Relaxed structures from a DFT study of Hf in place of Zr at the 180° domain wall on (100) in polar orthorhombic (Pca21) ZrO2

They can include metastable forms and reference structures, such as a clean host or a free molecule. Learned potentials proposed many of the starting structures, and made any amorphous part.

The defect with the wall at one place (HfO128Zr63), relaxed in r2SCAN+rVV10:
192
Lattice="5.0826 5.0604 0 -5.0826 5.0604 0 -0.0706 -0.079 42.0612" pbc="T T T"
Zr 0.091 4.952 0.164
Zr 0.091 10.012 0.164
O -2.787 5.814 0.611
O 2.297 5.814 0.611
O -1.245 3.427 1.268
O -1.245 8.488 1.268
O 1.296 3.615 1.373
O 1.296 8.675 1.373
O -0.455 0.777 1.965
O -0.456 5.838 1.965
Zr -2.427 4.918 2.459
Zr 2.656 4.919 2.459
Zr 0.07 2.573 2.789
Zr 0.07 7.633 2.789
O -3.095 6.666 3.267
O 1.988 6.666 3.267
O -1.176 3.957 3.873
O 3.906 3.957 3.873
O -3.723 3.936 4.017
O 1.36 3.936 4.018
O -0.592 1.584 4.562
O -0.592 6.645 4.562
Zr -2.455 2.569 5.084
Zr -2.455 7.63 5.084
Zr 0.087 4.92 5.418
Zr 0.087 9.98 5.418
O -3.14 5.912 5.933
O 1.943 5.912 5.932
O -1.18 3.544 6.484
O -1.18 8.605 6.484
O 1.362 3.551 6.659
O 1.362 8.611 6.659
O -0.604 0.852 7.193
O -0.604 5.913 7.193
Zr -2.454 4.923 7.722
Zr 2.629 4.923 7.722
Zr 0.084 2.567 8.05
Zr 0.084 7.628 8.05
O -3.149 6.634 8.578
O 1.934 6.634 8.578
O -1.18 3.942 9.113
O 3.903 3.942 9.113
O -3.721 3.939 9.296
O 1.362 3.939 9.296
O -0.61 1.574 9.826
O -0.61 6.635 9.826
Zr -2.456 2.567 10.358
Zr -2.456 7.628 10.358
Zr 0.085 4.924 10.685
Zr 0.085 9.984 10.685
O -3.152 5.918 11.217
O 1.931 5.918 11.216
O -1.179 3.551 11.746
O -1.179 8.612 11.746
O 1.362 3.552 11.932
O 1.362 8.612 11.932
O -0.61 0.858 12.462
O -0.61 5.918 12.462
Zr -2.456 4.924 12.994
Zr 2.627 4.924 12.994
Zr 0.086 2.568 13.321
Zr 0.086 7.628 13.321
O -3.151 6.635 13.853
O 1.932 6.635 13.853
O -1.179 3.94 14.382
O 3.904 3.94 14.382
O -3.72 3.942 14.567
O 1.362 3.941 14.567
O -0.608 1.575 15.1
O -0.608 6.635 15.1
Zr -2.455 2.568 15.629
Zr -2.456 7.629 15.629
Zr -4.996 4.925 15.957
Zr 0.087 4.924 15.957
O -3.147 5.915 16.486
O 1.937 5.915 16.486
O -1.178 3.552 17.019
O -1.179 8.613 17.02
O 1.362 3.549 17.198
O 1.362 8.609 17.197
O -0.6 0.854 17.743
O -0.6 5.915 17.741
Zr -2.455 4.924 18.263
Zr 2.626 4.924 18.264
Zr 0.091 2.57 18.594
Zr 0.09 7.631 18.592
O -3.132 6.646 19.115
O 1.948 6.647 19.114
O -1.178 3.941 19.656
O 3.904 3.942 19.659
O -3.721 3.95 19.82
O 1.362 3.949 19.82
O -0.578 1.59 20.398
O -0.58 6.651 20.393
Zr -2.452 2.573 20.895
Zr -2.452 7.633 20.897
Zr -4.989 4.916 21.226
Zr 0.097 4.925 21.227
O -3.099 5.878 21.721
O 1.994 5.874 21.716
O -1.187 3.576 22.296
O -1.181 8.619 22.307
O 1.353 3.519 22.42
O 1.349 8.573 22.421
O -0.484 0.802 23.083
O -0.476 5.88 23.081
Zr -2.459 4.936 23.514
Zr 2.619 4.933 23.516
Zr 0.116 2.586 23.837
Hf 0.125 7.658 23.841
O -2.833 6.783 24.244
O 2.244 6.791 24.235
O -1.282 3.827 24.983
O 3.807 3.815 24.974
O -3.827 4.15 24.98
O 1.263 4.155 24.987
O 0.238 1.726 25.732
O 0.238 6.787 25.723
Zr -2.673 2.585 26.132
Zr 2.413 2.585 26.132
Zr -0.097 4.934 26.453
Zr -0.098 9.991 26.454
O -2.093 5.853 26.886
O 2.99 5.852 26.88
O 1.177 3.512 27.552
O 1.177 8.572 27.55
O -1.367 3.566 27.674
O -1.366 8.627 27.674
O 0.535 5.874 28.25
O 0.532 0.811 28.251
Zr -2.654 4.914 28.747
Zr 2.429 4.914 28.746
Zr -0.104 2.568 29.076
Zr -0.104 7.628 29.077
O -1.98 6.647 29.572
O 3.101 6.647 29.571
O -3.919 3.945 30.153
O 1.164 3.945 30.153
O -1.379 3.936 30.315
O 3.704 3.937 30.314
O 0.575 1.581 30.858
O 0.575 6.641 30.858
Zr -2.647 2.565 31.379
Zr 2.435 2.566 31.379
Zr -0.102 4.918 31.71
Zr -0.102 9.979 31.709
O -1.96 5.908 32.228
O 3.122 5.908 32.228
O 1.164 3.544 32.776
O 1.164 8.604 32.776
O -1.378 3.545 32.949
O -1.378 8.606 32.949
O 0.584 0.848 33.491
O 0.584 5.909 33.491
Zr -2.643 4.919 34.014
Zr 2.44 4.919 34.014
Zr -0.104 2.565 34.344
Zr -0.104 7.625 34.344
O -1.958 6.637 34.868
O 3.125 6.637 34.868
O -3.919 3.938 35.408
O 1.164 3.938 35.408
O -1.378 3.943 35.579
O 3.705 3.943 35.579
O 0.579 1.577 36.133
O 0.579 6.638 36.133
Zr -2.645 2.567 36.646
Zr 2.438 2.568 36.646
Zr -0.103 4.918 36.981
Zr -0.102 9.978 36.981
O -1.967 5.902 37.501
O 3.115 5.902 37.501
O 1.165 3.55 38.047
O 1.165 8.611 38.047
O -1.381 3.53 38.19
O -1.381 8.591 38.19
O 0.537 0.821 38.797
O 0.537 5.881 38.797
Zr -2.627 4.914 39.275
Zr 2.455 4.914 39.275
Zr -0.131 2.569 39.605
Zr -0.131 7.629 39.605
O -2.103 6.71 40.098
O 2.98 6.71 40.098
O -3.853 3.872 40.691
O 1.23 3.872 40.691
O -1.312 4.06 40.795
O 3.77 4.06 40.795
O 0.228 1.673 41.453
O 0.228 6.734 41.453
Zr -2.648 2.536 41.9
Zr 2.434 2.535 41.9

The defect with the wall at one place (HfO128Zr63), relaxed in r2SCAN+rVV10:
192
Lattice="5.0826 5.0604 0 -5.0826 5.0604 0 -0.0706 -0.079 42.0612" pbc="T T T"
Zr 0.091 4.953 0.164
Zr 0.09 10.014 0.164
O -2.788 5.816 0.611
O 2.296 5.816 0.611
O -1.245 3.429 1.268
O -1.245 8.489 1.268
O 1.296 3.617 1.373
O 1.296 8.677 1.373
O -0.456 0.779 1.965
O -0.456 5.84 1.965
Zr -2.427 4.919 2.459
Zr 2.656 4.92 2.459
Zr 0.07 2.574 2.789
Zr 0.07 7.635 2.789
O -3.095 6.667 3.267
O 1.987 6.667 3.267
O -1.176 3.958 3.873
O 3.906 3.958 3.873
O -3.723 3.937 4.018
O 1.36 3.937 4.018
O -0.592 1.585 4.562
O -0.592 6.646 4.562
Zr -2.455 2.57 5.084
Zr -2.455 7.631 5.084
Zr 0.087 4.921 5.418
Zr 0.087 9.981 5.418
O -3.14 5.913 5.933
O 1.943 5.913 5.932
O -1.18 3.545 6.484
O -1.18 8.605 6.484
O 1.362 3.552 6.659
O 1.362 8.612 6.659
O -0.604 0.853 7.192
O -0.604 5.913 7.193
Zr -2.454 4.923 7.722
Zr 2.629 4.923 7.722
Zr 0.084 2.568 8.05
Zr 0.084 7.628 8.05
O -3.149 6.634 8.578
O 1.934 6.634 8.578
O -1.18 3.942 9.113
O 3.903 3.942 9.113
O -3.721 3.939 9.296
O 1.362 3.939 9.296
O -0.61 1.574 9.825
O -0.61 6.635 9.826
Zr -2.456 2.567 10.358
Zr -2.456 7.628 10.358
Zr 0.085 4.924 10.685
Zr 0.085 9.984 10.685
O -3.153 5.918 11.217
O 1.93 5.918 11.217
O -1.179 3.551 11.746
O -1.179 8.612 11.746
O 1.362 3.552 11.933
O 1.362 8.612 11.933
O -0.612 0.858 12.461
O -0.612 5.918 12.461
Zr -2.456 4.924 12.995
Zr 2.627 4.924 12.995
Zr 0.085 2.567 13.32
Zr 0.085 7.627 13.32
O -3.153 6.633 13.854
O 1.93 6.633 13.854
O -1.179 3.939 14.381
O 3.904 3.939 14.382
O -3.72 3.94 14.569
O 1.363 3.939 14.569
O -0.611 1.573 15.097
O -0.611 6.633 15.097
Zr -2.456 2.567 15.63
Zr -2.456 7.627 15.63
Zr -4.997 4.924 15.957
Zr 0.086 4.924 15.956
O -3.152 5.917 16.489
O 1.931 5.917 16.489
O -1.179 3.551 17.017
O -1.179 8.612 17.018
O 1.362 3.55 17.203
O 1.363 8.611 17.203
O -0.608 0.856 17.736
O -0.608 5.918 17.734
Zr -2.455 4.924 18.266
Zr 2.626 4.924 18.266
Zr 0.087 2.567 18.593
Zr 0.087 7.628 18.592
O -3.145 6.637 19.123
O 1.936 6.638 19.121
O -1.179 3.939 19.654
O 3.903 3.94 19.657
O -3.721 3.943 19.834
O 1.362 3.943 19.833
O -0.6 1.576 20.378
O -0.601 6.637 20.374
Zr -2.455 2.568 20.898
Zr -2.455 7.628 20.9
Zr -4.995 4.918 21.229
Zr 0.091 4.927 21.229
O -3.136 5.903 21.749
O 1.955 5.901 21.744
O -1.178 3.556 22.29
O -1.172 8.602 22.3
O 1.363 3.541 22.455
O 1.358 8.594 22.459
O -0.584 0.842 23.03
O -0.577 5.915 23.03
Zr -2.452 4.922 23.526
Zr 2.626 4.92 23.53
Zr 0.093 2.572 23.857
Hf 0.1 7.639 23.862
O -3.104 6.669 24.357
O 1.97 6.673 24.35
O -1.194 3.92 24.929
O 3.893 3.914 24.922
O -3.74 3.969 25.047
O 1.347 3.973 25.053
O -0.483 1.626 25.713
O -0.471 6.694 25.703
Zr -2.467 2.556 26.148
Zr -2.461 7.618 26.146
Zr -4.97 4.902 26.469
Zr 0.109 4.905 26.468
O -2.804 5.76 26.873
O 2.267 5.763 26.875
O 1.262 3.334 27.618
O -1.28 3.657 27.618
O 1.262 8.394 27.619
O -1.279 8.723 27.617
O 0.256 0.703 28.36
O 0.245 5.764 28.361
Zr -2.669 4.902 28.767
Zr 2.41 4.901 28.767
Zr -0.096 2.557 29.088
Zr -0.097 7.619 29.091
O -2.087 6.693 29.523
O 2.997 6.69 29.522
O -3.906 3.974 30.187
O 1.176 3.974 30.187
O -1.366 3.921 30.309
O 3.716 3.922 30.309
O 0.535 1.613 30.887
O 0.536 6.673 30.886
Zr -2.652 2.572 31.382
Zr 2.43 2.573 31.382
Zr -0.103 4.919 31.714
Zr -0.103 9.979 31.713
O -1.981 5.899 32.209
O 3.101 5.899 32.209
O 1.164 3.542 32.79
O 1.164 8.602 32.789
O -1.378 3.548 32.947
O -1.378 8.609 32.947
O 0.572 0.844 33.498
O 0.572 5.905 33.498
Zr -2.646 4.921 34.014
Zr 2.437 4.921 34.014
Zr -0.104 2.569 34.346
Zr -0.103 7.629 34.346
O -1.965 6.643 34.861
O 3.117 6.643 34.862
O -3.918 3.943 35.413
O 1.164 3.943 35.413
O -1.378 3.946 35.578
O 3.705 3.946 35.578
O 0.575 1.583 36.136
O 0.575 6.643 36.135
Zr -2.645 2.571 36.646
Zr 2.437 2.571 36.646
Zr -0.103 4.92 36.982
Zr -0.102 9.98 36.981
O -1.97 5.904 37.499
O 3.112 5.904 37.499
O 1.166 3.552 38.049
O 1.166 8.612 38.049
O -1.381 3.533 38.189
O -1.381 8.593 38.189
O 0.535 0.822 38.798
O 0.535 5.883 38.798
Zr -2.628 4.916 39.275
Zr 2.455 4.916 39.275
Zr -0.131 2.571 39.606
Zr -0.131 7.632 39.606
O -2.103 6.712 40.098
O 2.979 6.712 40.097
O -3.853 3.874 40.692
O 1.23 3.874 40.692
O -1.313 4.062 40.795
O 3.77 4.062 40.795
O 0.227 1.675 41.453
O 0.228 6.736 41.453
Zr -2.648 2.537 41.9
Zr 2.434 2.537 41.9

The defect with the wall at one place (HfO128Zr63), relaxed in r2SCAN+rVV10:
192
Lattice="5.0826 5.0604 0 -5.0826 5.0604 0 -0.0706 -0.079 42.0612" pbc="T T T"
Zr 0.091 4.951 0.165
Zr 0.091 10.011 0.165
O -2.784 5.815 0.611
O 2.298 5.815 0.611
O -1.243 3.428 1.268
O -1.243 8.488 1.268
O 1.298 3.615 1.373
O 1.298 8.675 1.373
O -0.453 0.777 1.966
O -0.453 5.837 1.967
Zr -2.425 4.919 2.459
Zr 2.658 4.919 2.459
Zr 0.072 2.573 2.789
Zr 0.072 7.633 2.789
O -3.093 6.666 3.268
O 1.99 6.666 3.268
O -1.175 3.957 3.874
O 3.908 3.957 3.874
O -3.721 3.936 4.018
O 1.362 3.936 4.018
O -0.59 1.584 4.562
O -0.589 6.645 4.562
Zr -2.453 2.569 5.085
Zr -2.453 7.629 5.085
Zr 0.088 4.919 5.418
Zr 0.088 9.98 5.418
O -3.138 5.911 5.933
O 1.945 5.911 5.933
O -1.178 3.543 6.485
O -1.178 8.604 6.485
O 1.364 3.55 6.66
O 1.363 8.611 6.66
O -0.603 0.851 7.193
O -0.603 5.911 7.194
Zr -2.452 4.921 7.723
Zr 2.63 4.922 7.723
Zr 0.086 2.566 8.051
Zr 0.086 7.626 8.051
O -3.148 6.632 8.579
O 1.935 6.632 8.579
O -1.178 3.94 9.113
O 3.904 3.94 9.114
O -3.719 3.937 9.297
O 1.363 3.937 9.297
O -0.609 1.573 9.826
O -0.609 6.633 9.826
Zr -2.455 2.565 10.359
Zr -2.455 7.626 10.359
Zr 0.086 4.922 10.686
Zr 0.086 9.983 10.686
O -3.152 5.917 11.218
O 1.931 5.917 11.218
O -1.178 3.549 11.746
O -1.178 8.61 11.747
O 1.364 3.55 11.934
O 1.364 8.611 11.934
O -0.611 0.856 12.461
O -0.611 5.916 12.461
Zr -2.455 4.922 12.996
Zr 2.628 4.922 12.996
Zr 0.087 2.565 13.321
Zr 0.087 7.625 13.321
O -3.152 6.63 13.855
O 1.93 6.63 13.855
O -1.177 3.937 14.382
O 3.905 3.937 14.382
O -3.719 3.937 14.57
O 1.364 3.937 14.57
O -0.611 1.57 15.097
O -0.611 6.631 15.097
Zr -2.454 2.565 15.631
Zr -2.455 7.625 15.632
Zr -4.996 4.922 15.957
Zr 0.087 4.922 15.957
O -3.152 5.916 16.491
O 1.931 5.916 16.491
O -1.177 3.549 17.018
O -1.177 8.61 17.018
O 1.364 3.549 17.205
O 1.364 8.61 17.206
O -0.61 0.855 17.734
O -0.61 5.916 17.733
Zr -2.454 4.922 18.267
Zr 2.628 4.922 18.267
Zr 0.088 2.564 18.593
Zr 0.087 7.626 18.592
O -3.149 6.632 19.126
O 1.932 6.632 19.124
O -1.177 3.936 19.654
O 3.904 3.937 19.657
O -3.719 3.937 19.84
O 1.364 3.937 19.839
O -0.606 1.57 20.371
O -0.608 6.631 20.367
Zr -2.453 2.564 20.901
Zr -2.454 7.625 20.903
Zr -4.997 4.917 21.229
Zr 0.089 4.926 21.229
O -3.147 5.907 21.756
O 1.945 5.905 21.751
O -1.178 3.554 22.289
O -1.171 8.599 22.298
O 1.364 3.544 22.468
O 1.36 8.596 22.474
O -0.604 0.853 23.01
O -0.597 5.924 23.009
Zr -2.454 4.923 23.529
Zr 2.625 4.921 23.533
Zr 0.088 2.567 23.86
Hf 0.094 7.632 23.864
O -3.142 6.64 24.384
O 1.931 6.642 24.377
O -1.181 3.937 24.924
O 3.906 3.93 24.916
O -3.728 3.942 25.081
O 1.36 3.945 25.087
O -0.59 1.583 25.66
O -0.575 6.651 25.653
Zr -2.46 2.569 26.159
Zr -2.454 7.629 26.159
Zr -4.99 4.916 26.489
Zr 0.093 4.918 26.489
O -3.095 5.874 26.984
O 1.985 5.875 26.987
O -1.194 3.567 27.561
O -1.193 8.629 27.561
O 1.346 3.514 27.686
O 1.346 8.574 27.685
O -0.473 0.798 28.348
O -0.476 5.861 28.345
Zr -2.465 4.931 28.782
Zr 2.619 4.931 28.783
Zr 0.111 2.587 29.104
Zr 0.112 7.647 29.105
O -2.813 6.787 29.509
O 2.271 6.787 29.509
O -1.28 3.829 30.252
O 3.802 3.828 30.252
O -3.822 4.154 30.254
O 1.261 4.155 30.254
O 0.25 1.726 30.997
O 0.25 6.785 30.996
Zr -2.672 2.586 31.402
Zr 2.41 2.586 31.402
Zr -0.097 4.93 31.725
Zr -0.097 9.991 31.725
O -2.088 5.856 32.158
O 2.994 5.857 32.157
O 1.176 3.514 32.823
O 1.176 8.575 32.823
O -1.367 3.565 32.941
O -1.367 8.626 32.941
O 0.532 0.814 33.524
O 0.532 5.875 33.524
Zr -2.653 4.915 34.017
Zr 2.43 4.915 34.016
Zr -0.106 2.57 34.349
Zr -0.106 7.631 34.349
O -1.987 6.653 34.841
O 3.096 6.653 34.841
O -3.919 3.946 35.426
O 1.163 3.946 35.426
O -1.379 3.944 35.576
O 3.704 3.944 35.576
O 0.563 1.587 36.142
O 0.562 6.648 36.141
Zr -2.649 2.569 36.646
Zr 2.433 2.57 36.646
Zr -0.104 4.917 36.983
Zr -0.103 9.977 36.983
O -1.979 5.898 37.492
O 3.104 5.898 37.492
O 1.165 3.547 38.054
O 1.165 8.607 38.054
O -1.382 3.53 38.188
O -1.382 8.59 38.188
O 0.53 0.817 38.799
O 0.529 5.878 38.8
Zr -2.629 4.913 39.275
Zr 2.453 4.913 39.275
Zr -0.132 2.569 39.606
Zr -0.132 7.629 39.606
O -2.108 6.712 40.094
O 2.975 6.712 40.094
O -3.853 3.872 40.694
O 1.229 3.872 40.693
O -1.313 4.061 40.794
O 3.77 4.061 40.794
O 0.221 1.672 41.454
O 0.221 6.733 41.454
Zr -2.646 2.536 41.9
Zr 2.437 2.536 41.9
